Relaxed point defects in Ti2GeSi3 (Pmmn)

Each is one defect in a periodic cell, named by the atoms that it adds and removes. Nearby atoms may have rearranged, and its site needn't be the most stable one. Unless it was free, the lattice is the bulk crystal's, which may come from another functional.

Sb in place of one Si atom (Ge16SbSi47Ti32), relaxed in r2SCAN:
96
Lattice="7.1059 -7.164 0 0 -14.3279 0 0 -28.6558 -13.816" pbc="T T T"
Si 6.137 -45.585 -13.813
Si 4.443 -43.878 -13.815
Si 2.75 -42.17 -13.814
Sb 0.89 -40.296 -13.812
Si 2.75 -38.422 -13.814
Si 0.892 -36.71 -13.812
Si 4.444 -36.714 -13.815
Si 6.138 -35.007 -13.814
Si 0.892 -29.553 -13.812
Ti 4.444 -42.085 -11.819
Ti 0.89 -38.46 -11.778
Ti 4.445 -38.507 -11.819
Ti 0.891 -34.921 -11.818
Ti 4.444 -34.921 -11.819
Ti 0.891 -31.342 -11.819
Ti 4.444 -31.343 -11.818
Ti 0.89 -27.804 -11.779
Ge 6.223 -40.296 -11.155
Ge 2.665 -33.132 -11.157
Ge 2.675 -36.706 -11.143
Ge 6.213 -36.722 -11.141
Ge 6.214 -33.132 -11.107
Ge 2.675 -29.558 -11.142
Ge 6.213 -29.542 -11.141
Ge 2.674 -25.968 -11.108
Si 6.219 -38.51 -9.462
Si 2.668 -34.918 -9.464
Si 2.668 -31.345 -9.463
Si 2.667 -27.767 -9.45
Si 6.219 -27.754 -9.462
Si 2.667 -24.168 -9.451
Si 6.221 -34.932 -9.449
Si 6.221 -31.332 -9.45
Ti 4.444 -36.714 -8.882
Ti 0.891 -33.132 -8.885
Ti 4.444 -33.132 -8.882
Ti 0.891 -29.556 -8.879
Ti 4.443 -29.55 -8.882
Ti 0.891 -25.968 -8.879
Ti 4.443 -25.968 -8.882
Ti 0.891 -22.38 -8.879
Si 6.22 -33.132 -6.905
Si 4.442 -31.341 -6.909
Si 2.668 -29.552 -6.904
Si 6.219 -29.548 -6.904
Si 0.891 -27.76 -6.909
Si 4.445 -27.76 -6.909
Si 2.668 -25.968 -6.905
Si 6.222 -25.968 -6.904
Si 0.891 -24.175 -6.909
Si 4.445 -24.176 -6.909
Si 2.668 -22.384 -6.905
Si 6.22 -22.388 -6.904
Si 0.891 -20.594 -6.909
Si 4.443 -20.595 -6.909
Si 2.666 -18.804 -6.905
Si 0.891 -17.014 -6.909
Ti 6.221 -27.758 -4.931
Ti 2.67 -24.176 -4.933
Ti 6.221 -24.178 -4.931
Ti 2.666 -20.594 -4.93
Ti 6.217 -20.596 -4.932
Ti 2.666 -17.014 -4.931
Ti 6.217 -17.012 -4.933
Ti 2.67 -13.432 -4.933
Si 4.449 -25.968 -4.353
Si 0.891 -22.379 -4.364
Si 4.444 -22.386 -4.359
Si 4.438 -18.804 -4.352
Si 0.891 -15.229 -4.362
Si 4.444 -15.222 -4.359
Si 0.891 -11.64 -4.379
Si 0.891 -18.804 -4.339
Ge 4.456 -24.17 -2.672
Ge 0.891 -20.598 -2.66
Ge 4.431 -20.602 -2.673
Ge 0.891 -17.01 -2.659
Ge 4.431 -17.006 -2.673
Ge 0.891 -13.431 -2.708
Ge 4.456 -13.438 -2.673
Ge 0.891 -9.848 -2.708
Ti 6.222 -22.383 -1.996
Ti 2.663 -18.804 -1.995
Ti 6.175 -18.804 -2.037
Ti 2.666 -15.219 -1.997
Ti 6.222 -15.225 -1.996
Ti 2.712 -11.64 -2.037
Ti 6.225 -11.64 -1.996
Ti 2.666 -8.06 -1.996
Si 4.438 -18.804 -0.004
Si 6.226 -13.426 0
Si 4.45 -11.64 -0.004
Si 6.226 -9.854 0
Si 2.661 -6.261 0
Si 0.89 -4.476 0
Si 2.661 -2.691 0

As in place of one Ti atom (AsGe16Si48Ti31), relaxed in r2SCAN:
96
Lattice="7.1059 -7.164 0 0 -14.3279 0 0 -28.6558 -13.816" pbc="T T T"
Si 6.203 -45.657 -13.802
Si 4.449 -43.893 -13.8
Si 6.218 -42.088 -13.812
Si 4.449 -40.283 -13.8
Si 2.679 -38.493 -13.802
Si 6.203 -38.519 -13.802
Si 0.888 -36.713 -13.814
Si 4.434 -36.729 -13.8
Si 2.664 -34.924 -13.812
Si 0.888 -33.136 -13.814
Si 4.434 -33.119 -13.8
Si 2.679 -31.355 -13.802
As 0.888 -27.76 -12.44
Ti 4.446 -42.088 -11.81
Ti 0.888 -38.49 -11.815
Ti 4.441 -38.506 -11.791
Ti 0.888 -34.924 -11.814
Ti 4.436 -34.924 -11.81
Ti 0.888 -31.359 -11.815
Ti 4.441 -31.342 -11.791
Ge 6.213 -40.3 -11.133
Ge 2.67 -36.713 -11.133
Ge 6.246 -36.702 -11.1
Ge 2.67 -33.136 -11.133
Ge 6.246 -33.146 -11.1
Ge 2.637 -29.538 -11.1
Ge 6.213 -29.549 -11.133
Ge 2.637 -25.982 -11.1
Si 6.202 -38.506 -9.459
Si 2.665 -34.924 -9.453
Si 6.222 -34.924 -9.458
Si 2.68 -31.342 -9.459
Si 6.202 -31.343 -9.459
Si 2.66 -27.76 -9.458
Si 6.218 -27.76 -9.453
Si 2.68 -24.179 -9.459
Ti 4.427 -36.71 -8.854
Ti 0.888 -33.132 -8.872
Ti 4.427 -33.138 -8.854
Ti 0.888 -29.57 -8.853
Ti 4.455 -29.546 -8.854
Ti 0.888 -25.95 -8.853
Ti 4.455 -25.974 -8.854
Ti 0.888 -22.389 -8.872
Si 6.212 -33.136 -6.889
Si 4.441 -31.342 -6.891
Si 6.22 -29.555 -6.889
Si 2.67 -29.548 -6.889
Si 0.888 -27.76 -6.895
Si 4.448 -27.76 -6.887
Si 2.67 -25.972 -6.889
Si 6.22 -25.966 -6.889
Si 0.888 -24.185 -6.894
Si 4.441 -24.178 -6.891
Si 2.662 -22.391 -6.889
Si 6.212 -22.385 -6.889
Si 0.888 -20.596 -6.895
Si 4.434 -20.596 -6.887
Si 2.662 -18.802 -6.889
Si 0.888 -17.008 -6.894
Ti 6.222 -27.76 -4.912
Ti 2.665 -24.179 -4.911
Ti 6.218 -24.178 -4.911
Ti 2.66 -20.596 -4.912
Ti 6.216 -20.596 -4.91
Ti 2.665 -17.014 -4.911
Ti 6.218 -17.015 -4.911
Ti 2.667 -13.432 -4.91
Si 0.888 -15.224 -4.356
Si 0.888 -11.641 -4.356
Si 4.444 -25.967 -4.348
Si 0.888 -22.383 -4.349
Si 4.438 -22.39 -4.348
Si 0.888 -18.81 -4.349
Si 4.438 -18.803 -4.348
Si 4.444 -15.226 -4.348
Ge 4.441 -24.178 -2.659
Ge 0.888 -20.596 -2.655
Ge 4.428 -20.596 -2.671
Ge 0.888 -17.022 -2.674
Ge 4.441 -17.014 -2.659
Ge 0.888 -13.432 -2.672
Ge 4.455 -13.432 -2.671
Ge 0.888 -9.843 -2.674
Ti 6.206 -22.4 -2.024
Ti 2.665 -18.806 -1.992
Ti 6.206 -18.793 -2.024
Ti 2.676 -15.236 -2.024
Ti 6.217 -15.223 -1.992
Ti 2.676 -11.629 -2.024
Ti 6.217 -11.642 -1.992
Ti 2.665 -8.059 -1.992
Si 6.092 -20.596 -0.127
Si 0.888 -15.351 -0.119
Si 2.79 -13.432 -0.127
Si 0.888 -11.514 -0.119

As in place of one Ge atom (AsGe15Si48Ti32), relaxed in r2SCAN:
96
Lattice="7.1059 -7.164 0 0 -14.3279 0 0 -28.6558 -13.816" pbc="T T T"
Si 6.219 -45.672 -13.813
Si 4.442 -43.879 -13.812
Si 2.665 -42.088 -13.796
Si 0.888 -40.301 -13.799
Si 4.442 -40.298 -13.812
Si 2.664 -38.508 -13.813
Si 6.219 -38.504 -13.813
Si 4.44 -36.715 -13.812
Si 6.218 -34.924 -13.796
Si 4.44 -33.134 -13.812
Si 2.664 -31.34 -13.813
Si 0.888 -29.548 -13.799
Ti 4.442 -42.088 -11.819
Ti 0.888 -38.508 -11.818
Ti 4.441 -38.506 -11.82
Ti 0.888 -34.924 -11.822
Ti 4.44 -34.924 -11.819
Ti 0.888 -31.341 -11.818
Ti 4.441 -31.342 -11.82
Ti 0.888 -27.76 -11.804
Ge 6.218 -40.297 -11.159
Ge 2.664 -36.715 -11.159
Ge 6.216 -36.716 -11.156
Ge 2.664 -33.133 -11.159
Ge 6.216 -33.132 -11.156
Ge 2.666 -29.552 -11.156
Ge 6.218 -29.551 -11.159
Ge 2.666 -25.968 -11.156
Si 6.217 -38.507 -9.473
Si 2.663 -34.924 -9.474
Si 6.217 -34.924 -9.475
Si 2.665 -31.343 -9.473
Si 6.217 -31.342 -9.473
Si 2.665 -27.76 -9.475
Si 6.219 -27.76 -9.474
Si 2.665 -24.178 -9.473
Ti 4.44 -36.714 -8.887
Ti 0.888 -33.133 -8.885
Ti 4.44 -33.135 -8.887
Ti 0.888 -29.552 -8.883
Ti 4.442 -29.55 -8.887
Ti 0.888 -25.968 -8.883
Ti 4.442 -25.971 -8.887
Ti 0.888 -22.387 -8.885
Si 6.213 -33.134 -6.911
Si 4.441 -31.342 -6.911
Si 2.669 -29.551 -6.911
Si 6.218 -29.551 -6.905
Si 0.888 -27.76 -6.915
Si 4.447 -27.76 -6.912
Si 2.669 -25.97 -6.911
Si 6.218 -25.969 -6.905
Si 0.888 -24.178 -6.911
Si 4.441 -24.178 -6.911
Si 2.664 -22.387 -6.905
Si 6.213 -22.387 -6.911
Si 0.888 -20.596 -6.908
Si 4.435 -20.596 -6.912
Si 2.664 -18.805 -6.905
Si 0.888 -17.014 -6.911
Ti 6.216 -27.76 -4.924
Ti 2.672 -24.176 -4.929
Ti 6.21 -24.18 -4.929
Ti 2.667 -20.596 -4.924
Ti 6.225 -20.596 -4.928
Ti 2.672 -17.016 -4.929
Ti 6.21 -17.012 -4.929
Ti 2.657 -13.432 -4.928
Si 0.888 -15.248 -4.446
Si 0.888 -11.617 -4.446
Si 4.441 -25.973 -4.332
Si 0.888 -22.387 -4.336
Si 4.441 -22.384 -4.332
Si 0.888 -18.805 -4.336
Si 4.441 -18.809 -4.332
Si 4.441 -15.22 -4.332
Ge 4.441 -24.178 -2.652
Ge 0.888 -20.596 -2.651
Ge 0.888 -16.996 -2.671
Ge 4.441 -17.014 -2.652
As 0.888 -13.432 -2.728
Ge 0.888 -9.869 -2.671
Ge 4.432 -20.596 -2.646
Ge 4.451 -13.432 -2.646
Ti 6.227 -22.371 -1.983
Ti 2.662 -18.798 -1.991
Ti 6.227 -18.822 -1.983
Ti 2.655 -15.207 -1.983
Ti 6.22 -15.231 -1.991
Ti 2.655 -11.658 -1.983
Ti 6.22 -11.634 -1.991
Ti 2.662 -8.067 -1.991
Si 6.219 -13.432 0.001
Si 0.888 -8.063 0.001
Si 2.664 -6.268 0.001
Si 0.888 -4.474 0.001

As in place of one Si atom (AsGe16Si47Ti32), relaxed in r2SCAN:
96
Lattice="7.1059 -7.164 0 0 -14.3279 0 0 -28.6558 -13.816" pbc="T T T"
Ti 4.441 -42.088 -11.823
Ti 0.888 -38.51 -11.829
Ti 4.441 -38.506 -11.823
Ti 0.888 -34.927 -11.824
Ti 4.442 -34.924 -11.823
Ti 0.888 -31.34 -11.824
Ti 4.442 -31.342 -11.823
Ti 0.888 -27.757 -11.829
Ge 6.22 -40.297 -11.162
Ge 2.662 -36.718 -11.154
Ge 6.22 -36.712 -11.154
Ge 2.662 -33.133 -11.162
Ge 6.22 -29.554 -11.154
Ge 2.662 -29.548 -11.154
Ge 6.205 -33.133 -11.12
Ge 2.677 -25.969 -11.12
Si 6.218 -38.508 -9.476
Si 2.665 -34.923 -9.476
Si 6.219 -34.932 -9.457
Si 2.665 -31.344 -9.476
Si 6.219 -31.335 -9.457
Si 2.663 -27.768 -9.457
Si 6.218 -27.759 -9.476
Si 2.663 -24.171 -9.457
Ti 4.441 -36.715 -8.885
Ti 0.888 -33.133 -8.887
Ti 4.443 -33.133 -8.887
Ti 0.888 -29.556 -8.879
Ti 4.441 -29.551 -8.885
Ti 0.888 -25.969 -8.88
Ti 4.439 -25.969 -8.887
Ti 0.888 -22.383 -8.879
Si 6.218 -33.133 -6.905
Si 4.44 -31.342 -6.91
Si 2.666 -29.553 -6.904
Si 6.217 -29.549 -6.904
Si 0.888 -27.761 -6.908
Si 4.442 -27.76 -6.91
Si 2.664 -25.969 -6.905
Si 6.219 -25.969 -6.906
Si 0.888 -24.178 -6.908
Si 4.442 -24.178 -6.91
Si 2.666 -22.385 -6.904
Si 6.217 -22.389 -6.904
Si 0.888 -20.596 -6.908
Si 4.44 -20.597 -6.91
Si 2.664 -18.805 -6.906
Si 0.888 -17.015 -6.908
Ti 6.216 -27.759 -4.927
Ti 2.667 -24.178 -4.928
Ti 6.216 -24.18 -4.927
Ti 2.667 -20.595 -4.927
Ti 6.215 -20.596 -4.928
Ti 2.667 -17.016 -4.927
Ti 6.215 -17.014 -4.928
Ti 2.667 -13.432 -4.928
Si 4.444 -25.969 -4.355
Si 0.888 -22.38 -4.358
Si 4.438 -18.805 -4.355
Si 0.888 -15.23 -4.358
Si 0.888 -11.641 -4.363
Si 4.441 -22.387 -4.343
Si 0.888 -18.805 -4.34
Si 4.441 -15.223 -4.343
Ge 4.44 -24.182 -2.662
Ge 0.888 -20.597 -2.657
Ge 4.442 -20.593 -2.662
Ge 0.888 -17.013 -2.657
Ge 4.442 -17.018 -2.662
Ge 0.888 -13.44 -2.695
Ge 4.44 -13.429 -2.662
Ge 0.888 -9.843 -2.695
Ti 6.218 -22.385 -1.996
Ti 2.665 -18.805 -1.994
Ti 6.22 -18.805 -1.99
Ti 2.664 -15.221 -1.996
Ti 6.218 -15.226 -1.996
Ti 2.662 -11.641 -1.99
Ti 6.217 -11.641 -1.994
Ti 2.664 -8.062 -1.996
Si 4.444 -18.805 0
Si 6.175 -16.971 0
Si 0.888 -15.217 -0.002
Si 4.441 -15.223 -0.001
Si 2.707 -13.476 0
Si 6.22 -13.431 -0.002
As 0.888 -11.641 -0.003
Si 4.438 -11.641 0
Si 6.22 -9.852 -0.002
Si 2.707 -9.807 0
Si 0.888 -8.065 -0.002
Si 4.441 -8.059 -0.001
Si 2.663 -6.267 -0.002
Si 6.175 -6.312 0
Si 0.888 -4.477 -0.002
Si 2.663 -2.688 -0.002

Bi in place of one Ti atom (BiGe16Si48Ti31), relaxed in r2SCAN:
96
Lattice="7.1059 -7.164 0 0 -14.3279 0 0 -28.6558 -13.816" pbc="T T T"
Bi 0.888 -27.76 -12.059
Ti 4.455 -42.088 -11.844
Ti 0.888 -38.521 -11.842
Ti 4.441 -38.506 -11.833
Ti 0.888 -34.924 -11.83
Ti 4.427 -34.924 -11.844
Ti 0.888 -31.327 -11.842
Ti 4.441 -31.342 -11.833
Ge 6.223 -40.284 -11.143
Ge 2.66 -36.728 -11.143
Ge 2.66 -33.12 -11.143
Ge 6.223 -29.564 -11.143
Ge 6.137 -36.762 -11.017
Ge 6.137 -33.087 -11.017
Ge 2.746 -29.598 -11.017
Ge 2.746 -25.923 -11.017
Si 2.662 -34.924 -9.485
Si 6.221 -27.76 -9.485
Si 6.207 -38.531 -9.397
Si 6.191 -34.924 -9.372
Si 2.675 -31.367 -9.397
Si 6.207 -31.318 -9.397
Si 2.691 -27.76 -9.372
Si 2.675 -24.154 -9.397
Ti 0.888 -33.142 -8.867
Ti 0.888 -22.379 -8.867
Ti 4.419 -36.711 -8.834
Ti 4.419 -33.138 -8.834
Ti 0.888 -29.573 -8.836
Ti 4.464 -29.547 -8.834
Ti 4.464 -25.974 -8.834
Ti 0.888 -25.947 -8.836
Si 6.209 -33.136 -6.877
Si 4.441 -31.342 -6.876
Si 6.224 -29.554 -6.88
Si 2.673 -29.549 -6.877
Si 0.888 -27.76 -6.887
Si 4.455 -27.76 -6.877
Si 2.673 -25.972 -6.877
Si 6.224 -25.967 -6.88
Si 0.888 -24.19 -6.888
Si 4.441 -24.178 -6.876
Si 2.658 -22.39 -6.88
Si 6.209 -22.385 -6.877
Si 0.888 -20.596 -6.893
Si 4.427 -20.596 -6.877
Si 2.658 -18.803 -6.88
Si 0.888 -17.003 -6.888
Ti 6.226 -27.76 -4.913
Ti 2.665 -24.179 -4.912
Ti 6.217 -24.178 -4.912
Ti 2.657 -20.596 -4.913
Ti 6.214 -20.596 -4.914
Ti 2.665 -17.014 -4.912
Ti 6.217 -17.015 -4.912
Ti 2.669 -13.432 -4.914
Si 4.447 -25.967 -4.357
Si 0.888 -22.383 -4.363
Si 4.436 -22.39 -4.357
Si 0.888 -18.81 -4.363
Si 4.436 -18.803 -4.357
Si 0.888 -15.226 -4.372
Si 4.447 -15.226 -4.357
Si 0.888 -11.639 -4.372
Ge 4.441 -24.178 -2.669
Ge 0.888 -20.596 -2.669
Ge 4.423 -20.596 -2.681
Ge 0.888 -17.024 -2.688
Ge 4.441 -17.014 -2.669
Ge 0.888 -13.432 -2.697
Ge 4.459 -13.432 -2.681
Ge 0.888 -9.841 -2.688
Ti 6.205 -22.402 -2.058
Ti 6.205 -18.791 -2.058
Ti 2.678 -15.238 -2.058
Ti 2.678 -11.627 -2.058
Ti 2.66 -18.807 -2.018
Ti 6.222 -15.221 -2.018
Ti 6.222 -11.643 -2.018
Ti 2.66 -8.057 -2.018
Si 6.071 -20.596 -0.191
Si 0.888 -15.364 -0.182
Si 2.811 -13.432 -0.191
Si 0.888 -11.501 -0.182
Si 4.425 -18.793 -0.021
Si 2.679 -17.024 -0.019
Si 6.204 -17.005 -0.019
Si 4.457 -15.236 -0.021
Si 6.226 -13.432 -0.021
Si 4.457 -11.629 -0.021
Si 6.204 -9.86 -0.019
Si 2.679 -9.841 -0.019
Si 0.888 -8.061 -0.018
Si 4.425 -8.072 -0.021
Si 2.656 -6.268 -0.021
Si 0.888 -4.476 -0.018

Bi in place of one Ge atom (BiGe15Si48Ti32), relaxed in r2SCAN:
96
Lattice="7.1059 -7.164 0 0 -14.3279 0 0 -28.6558 -13.816" pbc="T T T"
Si 6.22 -45.661 -13.783
Si 4.457 -43.884 -13.782
Si 2.685 -42.087 -13.77
Si 6.224 -42.087 -13.801
Si 0.891 -40.279 -13.771
Si 4.457 -40.29 -13.782
Si 2.668 -38.497 -13.783
Si 6.22 -38.513 -13.783
Si 0.891 -36.719 -13.804
Si 4.431 -36.72 -13.782
Si 2.663 -34.923 -13.801
Si 6.203 -34.923 -13.77
Si 0.891 -33.126 -13.804
Si 4.431 -33.126 -13.782
Si 2.668 -31.349 -13.783
Si 0.891 -29.567 -13.771
Ti 4.449 -42.087 -11.797
Ti 0.891 -38.501 -11.793
Ti 4.444 -38.505 -11.787
Ti 0.891 -34.923 -11.813
Ti 4.438 -34.923 -11.797
Ti 0.891 -31.345 -11.793
Ti 4.444 -31.341 -11.787
Ti 0.891 -27.759 -11.797
Ge 6.223 -40.299 -11.15
Ge 2.664 -36.71 -11.15
Ge 6.218 -36.715 -11.156
Ge 2.664 -33.135 -11.15
Ge 6.218 -33.131 -11.156
Ge 2.669 -29.551 -11.155
Ge 6.223 -29.546 -11.15
Ge 2.669 -25.967 -11.156
Si 6.22 -38.506 -9.473
Si 2.664 -34.923 -9.464
Si 6.217 -34.923 -9.477
Si 2.668 -31.342 -9.473
Si 6.22 -31.34 -9.473
Si 2.67 -27.759 -9.477
Si 6.224 -27.759 -9.464
Si 2.668 -24.176 -9.473
Ti 4.44 -36.714 -8.896
Ti 0.891 -33.134 -8.887
Ti 4.44 -33.132 -8.896
Ti 0.891 -29.555 -8.896
Ti 4.448 -29.55 -8.896
Ti 0.891 -25.963 -8.896
Ti 4.448 -25.968 -8.896
Ti 0.891 -22.384 -8.887
Si 0.891 -27.759 -6.958
Si 6.21 -33.128 -6.935
Si 4.444 -31.341 -6.92
Si 2.678 -29.554 -6.935
Si 6.219 -29.547 -6.909
Si 4.451 -27.759 -6.922
Si 2.678 -25.964 -6.935
Si 6.219 -25.971 -6.909
Si 0.891 -24.17 -6.93
Si 4.444 -24.177 -6.92
Si 2.669 -22.383 -6.909
Si 6.21 -22.39 -6.935
Si 0.891 -20.595 -6.909
Si 4.437 -20.595 -6.922
Si 2.669 -18.807 -6.909
Si 0.891 -17.02 -6.93
Ti 6.21 -20.595 -4.982
Ti 2.677 -13.431 -4.982
Ti 6.219 -27.759 -4.926
Ti 2.683 -24.162 -4.94
Ti 6.205 -24.192 -4.941
Ti 2.669 -20.595 -4.926
Ti 2.683 -17.028 -4.941
Ti 6.205 -16.998 -4.94
Si 0.891 -15.286 -4.657
Si 0.891 -11.576 -4.657
Si 4.442 -25.977 -4.322
Si 0.891 -22.378 -4.319
Si 4.446 -22.376 -4.322
Si 0.891 -18.812 -4.319
Si 4.446 -18.813 -4.322
Si 4.442 -15.212 -4.322
Ge 4.444 -24.177 -2.661
Ge 0.891 -16.965 -2.72
Ge 4.444 -17.013 -2.661
Bi 0.891 -13.431 -2.653
Ge 0.891 -9.897 -2.72
Ge 0.891 -20.595 -2.639
Ge 4.426 -20.595 -2.625
Ge 4.462 -13.431 -2.625
Ti 2.658 -18.789 -1.98
Ti 6.23 -15.237 -1.98
Ti 6.23 -11.625 -1.98
Ti 2.658 -8.073 -1.98
Ti 6.157 -22.444 -1.928
Ti 6.157 -18.746 -1.928
Ti 2.731 -15.28 -1.928
Ti 2.731 -11.582 -1.928

Bi in place of one Si atom (BiGe16Si47Ti32), relaxed in r2SCAN:
96
Lattice="7.1059 -7.164 0 0 -14.3279 0 0 -28.6558 -13.816" pbc="T T T"
Si 6.113 -45.56 -13.813
Si 4.444 -43.878 -13.815
Si 2.775 -42.195 -13.814
Bi 0.891 -40.295 -13.811
Si 2.775 -38.396 -13.814
Si 0.891 -36.711 -13.809
Si 4.444 -36.713 -13.814
Si 6.113 -35.032 -13.813
Si 0.892 -29.553 -13.809
Ti 4.444 -42.083 -11.818
Ti 4.444 -38.508 -11.818
Ti 0.891 -38.437 -11.75
Ti 0.89 -34.92 -11.817
Ti 4.444 -34.92 -11.818
Ti 0.891 -31.343 -11.817
Ti 4.444 -31.344 -11.818
Ti 0.89 -27.826 -11.751
Ge 6.223 -40.295 -11.153
Ge 2.665 -33.132 -11.155
Ge 2.679 -36.701 -11.136
Ge 6.209 -36.727 -11.134
Ge 6.215 -33.132 -11.094
Ge 2.679 -29.562 -11.135
Ge 6.208 -29.537 -11.135
Ge 2.673 -25.968 -11.094
Si 6.218 -38.511 -9.456
Si 2.669 -34.916 -9.459
Si 2.669 -31.347 -9.459
Si 6.218 -27.753 -9.457
Si 6.221 -34.934 -9.444
Si 6.221 -31.329 -9.443
Si 2.667 -27.77 -9.443
Si 2.667 -24.165 -9.444
Ti 4.444 -36.714 -8.879
Ti 0.891 -33.132 -8.884
Ti 4.445 -33.132 -8.88
Ti 0.891 -29.559 -8.876
Ti 4.443 -29.55 -8.88
Ti 0.891 -25.968 -8.876
Ti 4.442 -25.968 -8.88
Ti 0.891 -22.377 -8.876
Si 6.219 -33.132 -6.904
Si 4.442 -31.34 -6.909
Si 2.668 -29.553 -6.904
Si 6.219 -29.547 -6.904
Si 0.891 -27.761 -6.91
Si 4.445 -27.76 -6.909
Si 2.668 -25.968 -6.904
Si 6.222 -25.968 -6.904
Si 0.891 -24.174 -6.91
Si 4.445 -24.176 -6.909
Si 2.668 -22.383 -6.904
Si 6.219 -22.388 -6.904
Si 0.891 -20.593 -6.909
Si 4.442 -20.596 -6.909
Si 2.665 -18.804 -6.904
Si 0.891 -17.015 -6.91
Ti 6.222 -27.758 -4.932
Ti 2.671 -24.175 -4.936
Ti 6.222 -24.178 -4.932
Ti 2.665 -20.594 -4.932
Ti 6.216 -20.597 -4.936
Ti 2.665 -17.015 -4.932
Ti 6.216 -17.012 -4.936
Ti 2.671 -13.433 -4.936
Si 4.451 -25.968 -4.357
Si 0.891 -22.379 -4.37
Si 4.444 -22.386 -4.368
Si 4.436 -18.804 -4.355
Si 0.891 -15.229 -4.368
Si 4.444 -15.222 -4.369
Si 0.891 -11.64 -4.389
Si 0.891 -18.804 -4.338
Ge 4.462 -24.166 -2.679
Ge 0.891 -20.599 -2.661
Ge 4.426 -20.606 -2.678
Ge 0.891 -17.009 -2.66
Ge 4.426 -17.002 -2.679
Ge 0.891 -13.43 -2.72
Ge 4.462 -13.442 -2.68
Ge 0.891 -9.85 -2.721
Ti 6.154 -18.804 -2.062
Ti 2.733 -11.64 -2.064
Ti 6.223 -22.382 -1.997
Ti 2.661 -18.804 -1.997
Ti 2.664 -15.218 -1.998
Ti 6.223 -15.226 -1.997
Ti 6.227 -11.64 -1.997
Ti 2.664 -8.061 -1.997
Si 4.438 -18.804 -0.008
Si 6.228 -13.423 0
Si 4.449 -11.64 -0.009
Si 6.228 -9.856 0
Si 2.659 -6.259 0
Si 0.891 -4.476 0
Si 2.659 -2.693 0

Al in place of one Ti atom (AlGe16Si48Ti31), relaxed in r2SCAN:
96
Lattice="7.1059 -7.164 0 0 -14.3279 0 0 -28.6558 -13.816" pbc="T T T"
Al 0.888 -27.76 -11.89
Ti 4.443 -42.088 -11.831
Ti 0.888 -38.501 -11.826
Ti 4.441 -38.506 -11.815
Ti 0.888 -34.924 -11.828
Ti 4.439 -34.924 -11.831
Ti 0.888 -31.347 -11.826
Ti 4.441 -31.342 -11.815
Ge 6.216 -40.299 -11.151
Ge 2.666 -36.714 -11.151
Ge 6.216 -36.716 -11.157
Ge 2.666 -33.135 -11.151
Ge 6.216 -33.133 -11.157
Ge 2.667 -29.552 -11.157
Ge 6.216 -29.55 -11.151
Ge 2.667 -25.969 -11.157
Si 6.215 -38.507 -9.471
Si 2.667 -34.924 -9.47
Si 6.224 -34.924 -9.473
Si 2.667 -31.343 -9.471
Si 6.215 -31.341 -9.471
Si 2.658 -27.76 -9.473
Si 6.215 -27.76 -9.47
Si 2.667 -24.177 -9.471
Ti 4.441 -36.714 -8.883
Ti 0.888 -33.136 -8.885
Ti 4.441 -33.134 -8.883
Ti 0.888 -29.561 -8.879
Ti 4.441 -29.55 -8.883
Ti 0.888 -25.96 -8.879
Ti 4.441 -25.97 -8.883
Ti 0.888 -22.385 -8.885
Si 6.216 -33.134 -6.902
Si 4.441 -31.342 -6.903
Si 2.667 -29.551 -6.902
Si 6.218 -29.553 -6.904
Si 0.888 -27.76 -6.908
Si 4.442 -27.76 -6.908
Si 2.667 -25.97 -6.902
Si 6.218 -25.968 -6.904
Si 0.888 -24.185 -6.91
Si 4.441 -24.178 -6.903
Si 2.664 -22.389 -6.904
Si 6.216 -22.387 -6.902
Si 0.888 -20.596 -6.904
Si 4.44 -20.596 -6.908
Si 2.664 -18.804 -6.904
Si 0.888 -17.007 -6.91
Ti 6.217 -27.76 -4.923
Ti 2.666 -24.178 -4.922
Ti 6.216 -24.178 -4.922
Ti 2.666 -20.596 -4.923
Ti 6.217 -20.596 -4.923
Ti 2.666 -17.014 -4.922
Ti 6.216 -17.014 -4.922
Ti 2.665 -13.432 -4.923
Si 0.888 -15.226 -4.355
Si 0.888 -11.638 -4.355
Si 4.441 -25.969 -4.338
Si 0.888 -22.389 -4.345
Si 4.441 -22.387 -4.338
Si 0.888 -18.804 -4.345
Si 4.441 -18.805 -4.338
Si 4.441 -15.224 -4.338
Ge 4.441 -24.178 -2.653
Ge 0.888 -20.596 -2.664
Ge 4.441 -20.596 -2.652
Ge 0.888 -17.012 -2.658
Ge 4.441 -17.014 -2.653
Ge 0.888 -13.432 -2.68
Ge 4.441 -13.432 -2.652
Ge 0.888 -9.853 -2.658
Ti 6.221 -22.385 -1.987
Ti 2.664 -18.805 -2.001
Ti 6.221 -18.808 -1.987
Ti 2.662 -15.221 -1.987
Ti 6.219 -15.223 -2.001
Ti 2.662 -11.644 -1.987
Ti 6.219 -11.642 -2.001
Ti 2.664 -8.059 -2.001
Si 6.194 -20.596 -0.017
Si 6.214 -17.008 0
Si 4.45 -15.226 -0.002
Si 2.689 -13.432 -0.017
Si 6.219 -13.432 -0.009
Si 0.888 -11.622 -0.006
Si 4.45 -11.639 -0.002
Si 6.214 -9.857 0
Si 2.668 -9.844 0
Si 0.888 -8.061 -0.01
Si 4.432 -8.062 -0.002
Si 2.664 -6.268 -0.009
Si 0.888 -4.476 -0.01
Si 4.432 -4.475 -0.002
Si 2.668 -2.693 0
Si 0.888 -0.915 -0.006
